Relaxed surfaces of TaMoN (P4/nmm)

Miller indices refer to the conventional cell with roughly a = 3.1 Å, c = 7.8 Å. A slab's termination, or an adsorbate's site, needn't be the most stable one. Unless it was free, the lattice is the bulk crystal's, which may come from another functional.

A (001) slab (2 Mo, 2 N and 2 Ta atoms), relaxed in r2SCAN:
6
Lattice="3.0772 0 0 0 3.0772 0 0 0 20.7885" pbc="T T F"
N 0.769 0.769 7.446
Ta 2.308 2.308 7.837
Mo 0.769 0.769 9.642
Mo 2.308 2.308 11.147
Ta 0.769 0.769 12.952
N 2.308 2.308 13.342

A (001) slab with O added as an adsorbate (8 Mo, 8 N, 1 O and 8 Ta atoms), relaxed in r2SCAN with the first 12 atoms held:
25
Lattice="6.1545 0 0 0 6.1545 0 0 0 20.7885" pbc="T T F"
N 0.769 0.769 6.196
N 3.847 0.769 6.196
N 0.769 3.847 6.196
N 3.847 3.847 6.196
Ta 2.308 2.308 6.587
Ta 5.385 2.308 6.587
Ta 2.308 5.385 6.587
Ta 5.385 5.385 6.587
Mo 0.769 0.769 8.392
Mo 3.847 0.769 8.392
Mo 0.769 3.847 8.392
Mo 3.847 3.847 8.392
Mo 2.309 2.309 9.85
Mo 5.384 2.309 9.85
Mo 2.309 5.384 9.85
Mo 5.384 5.384 9.85
Ta 3.847 0.769 11.657
Ta 0.769 3.847 11.657
Ta 3.847 3.847 11.717
N 2.321 2.321 12.033
N 5.372 2.321 12.033
N 2.321 5.372 12.033
N 5.372 5.372 12.033
Ta 0.769 0.769 12.343
O 0.769 0.769 14.071

A (001) slab (8 Mo, 8 N and 8 Ta atoms), relaxed in r2SCAN with the first 12 atoms held:
24
Lattice="6.1545 0 0 0 6.1545 0 0 0 20.7885" pbc="T T F"
N 0.769 0.769 6.196
N 3.847 0.769 6.196
N 0.769 3.847 6.196
N 3.847 3.847 6.196
Ta 2.308 2.308 6.587
Ta 5.385 2.308 6.587
Ta 2.308 5.385 6.587
Ta 5.385 5.385 6.587
Mo 0.769 0.769 8.392
Mo 3.847 0.769 8.392
Mo 0.769 3.847 8.392
Mo 3.847 3.847 8.392
Mo 2.307 2.307 9.89
Mo 5.386 2.307 9.89
Mo 2.307 5.386 9.89
Mo 5.386 5.386 9.89
Ta 0.769 0.769 11.701
Ta 3.847 0.769 11.699
Ta 0.769 3.847 11.699
Ta 3.847 3.847 11.7
N 2.307 2.307 12.084
N 5.386 2.307 12.084
N 2.307 5.386 12.084
N 5.386 5.386 12.084

A (001) slab (8 Mo, 8 N and 8 Ta atoms), relaxed in HSE06+D4 with the first 12 atoms held:
24
Lattice="6.1545 0 0 0 6.1545 0 0 0 20.7885" pbc="T T F"
N 0.769 0.769 6.196
N 3.847 0.769 6.196
N 0.769 3.847 6.196
N 3.847 3.847 6.196
Ta 2.308 2.308 6.587
Ta 5.385 2.308 6.587
Ta 2.308 5.385 6.587
Ta 5.385 5.385 6.587
Mo 0.769 0.769 8.392
Mo 3.847 0.769 8.392
Mo 0.769 3.847 8.392
Mo 3.847 3.847 8.392
Mo 2.308 2.308 9.876
Mo 5.385 2.308 9.876
Mo 2.308 5.385 9.876
Mo 5.385 5.385 9.876
Ta 0.769 0.769 11.661
Ta 3.847 0.769 11.661
Ta 0.769 3.847 11.661
Ta 3.847 3.847 11.661
N 2.308 2.308 12.048
N 5.385 2.308 12.048
N 2.308 5.385 12.048
N 5.385 5.385 12.048

A (001) slab with O added as an adsorbate (8 Mo, 8 N, 1 O and 8 Ta atoms), relaxed in HSE06+D4 with the first 12 atoms held:
25
Lattice="6.1545 0 0 0 6.1545 0 0 0 20.7885" pbc="T T F"
N 0.769 0.769 6.196
N 3.847 0.769 6.196
N 0.769 3.847 6.196
N 3.847 3.847 6.196
Ta 2.308 2.308 6.587
Ta 5.385 2.308 6.587
Ta 2.308 5.385 6.587
Ta 5.385 5.385 6.587
Mo 0.769 0.769 8.392
Mo 3.847 0.769 8.392
Mo 0.769 3.847 8.392
Mo 3.847 3.847 8.392
Mo 2.312 2.312 9.814
Mo 5.381 2.312 9.814
Mo 2.312 5.381 9.814
Mo 5.381 5.381 9.814
Ta 3.847 0.769 11.607
Ta 0.769 3.847 11.607
Ta 3.847 3.847 11.66
N 2.323 2.323 11.971
N 5.37 2.323 11.971
N 2.323 5.37 11.971
N 5.37 5.37 11.971
Ta 0.769 0.769 12.246
O 0.769 0.769 13.969
